Relaxed surfaces of Ti2P3 (P63/mmc)

Miller indices refer to the conventional cell with roughly a = 3.5 Å, c = 16.2 Å. A slab's termination, or an adsorbate's site, needn't be the most stable one. Unless it was free, the lattice is the bulk crystal's, which may come from another functional.

A (0001) slab (6 P and 4 Ti atoms), relaxed in r2SCAN:
10
Lattice="3.5026 0 0 -1.7513 3.0333 0 0 0 28.5601" pbc="T T F"
P 0 0 7.393
Ti 1.751 1.011 8.658
P 0 2.022 10.292
Ti 1.751 1.011 11.794
P 0 0 13.215
P 0 0 15.345
Ti 0 2.022 16.766
P 1.751 1.011 18.269
Ti 0 2.022 19.902
P 0 0 21.167

A (10-10) slab (24 P and 16 Ti atoms), relaxed in r2SCAN:
40
Lattice="3.5026 0 0 0 16.0055 0 0 0 27.8444" pbc="T T F"
P 1.751 12.004 7.473
Ti 0 10.565 8.474
Ti 0 13.443 8.474
P 1.751 9.009 9.237
P 1.751 14.999 9.237
P 1.751 1.1 9.421
P 1.751 6.903 9.421
P 0 12.004 10.435
Ti 0 2.366 10.531
Ti 0 5.637 10.531
P 1.751 4.001 11.289
Ti 1.751 10.472 11.442
Ti 1.751 13.536 11.442
P 0 9.075 12.418
P 0 14.933 12.418
P 0 1.069 12.49
P 0 6.934 12.49
P 1.751 12.004 13.399
Ti 1.751 2.491 13.452
Ti 1.751 5.511 13.452
P 0 4.001 14.445
Ti 0 10.494 14.393
Ti 0 13.514 14.393
P 1.751 1.072 15.427
P 1.751 6.931 15.427
P 1.751 9.072 15.354
P 1.751 14.936 15.354
Ti 0 2.469 16.402
Ti 0 5.533 16.402
P 0 12.004 16.556
Ti 1.751 10.369 17.313
Ti 1.751 13.639 17.313
P 1.751 4.001 17.409
P 0 9.103 18.423
P 0 14.906 18.423
P 0 1.006 18.607
P 0 6.997 18.607
Ti 1.751 2.562 19.37
Ti 1.751 5.44 19.37
P 0 4.001 20.371
